Relaxed structures: La2ZnPtO6

In La2ZnPtO6, every Pt atom was replaced by Ni or Pd. Each began in the structure of La2ZnPtO6, and the atoms and the lattice relaxed within its symmetry.

La2ZnPtO6 (R-3), relaxed in r2SCAN+rVV10:
{"group": "R-3", "cell": {"a": 5.692, "c": 13.24}, "sites": [["La", "6c", 0, 0, 0.2505], ["O", "18f", 0.0039, 0.4209, 0.2497], ["Pt", "3b", 0, 0, 0.5], ["Zn", "3a", 0, 0, 0]]}

La2ZnNiO6 (R-3), relaxed in HSE06:
{"group": "R-3", "cell": {"a": 5.504, "c": 13.111}, "sites": [["La", "6c", 0, 0, 0.2513], ["Ni", "3b", 0, 0, 0.5], ["O", "18f", 0.0194, 0.4492, 0.2474], ["Zn", "3a", 0, 0, 0]]}

La2ZnNiO6 (R-3), relaxed in r2SCAN+rVV10:
{"group": "R-3", "cell": {"a": 5.482, "c": 13.117}, "sites": [["La", "6c", 0, 0, 0.2507], ["Ni", "3b", 0, 0, 0.5], ["O", "18f", 0.0151, 0.4537, 0.2478], ["Zn", "3a", 0, 0, 0]]}

La2ZnPdO6 (R-3), relaxed in r2SCAN+rVV10:
{"group": "R-3", "cell": {"a": 5.654, "c": 13.254}, "sites": [["La", "6c", 0, 0, 0.2506], ["O", "18f", 0.0054, 0.426, 0.2501], ["Pd", "3b", 0, 0, 0.5], ["Zn", "3a", 0, 0, 0]]}

La2ZnNiO6 (R-3), held on the lattice of La2ZnPtO6, relaxed in HSE06:
{"group": "R-3", "cell": {"a": 5.697, "c": 13.306}, "sites": [["La", "6c", 0, 0, 0.2551], ["Ni", "3b", 0, 0, 0.5], ["O", "18f", 0.0262, 0.4418, 0.2485], ["Zn", "3a", 0, 0, 0]]}

La2ZnNiO6 (R-3), held on the lattice of La2ZnPtO6, relaxed in PBEsol:
{"group": "R-3", "cell": {"a": 5.695, "c": 13.145}, "sites": [["La", "6c", 0, 0, 0.2546], ["Ni", "3b", 0, 0, 0.5], ["O", "18f", 0.0224, 0.4398, 0.2496], ["Zn", "3a", 0, 0, 0]]}

La2ZnNiO6 (R-3), held on the lattice of La2ZnPtO6, relaxed in r2SCAN:
{"group": "R-3", "cell": {"a": 5.709, "c": 13.306}, "sites": [["La", "6c", 0, 0, 0.2537], ["Ni", "3b", 0, 0, 0.5], ["O", "18f", 0.0217, 0.4428, 0.2488], ["Zn", "3a", 0, 0, 0]]}

La2ZnNiO6 (R-3), held on the lattice of La2ZnPtO6, relaxed in r2SCAN+rVV10:
{"group": "R-3", "cell": {"a": 5.692, "c": 13.242}, "sites": [["La", "6c", 0, 0, 0.2532], ["Ni", "3b", 0, 0, 0.5], ["O", "18f", 0.0209, 0.4439, 0.2487], ["Zn", "3a", 0, 0, 0]]}
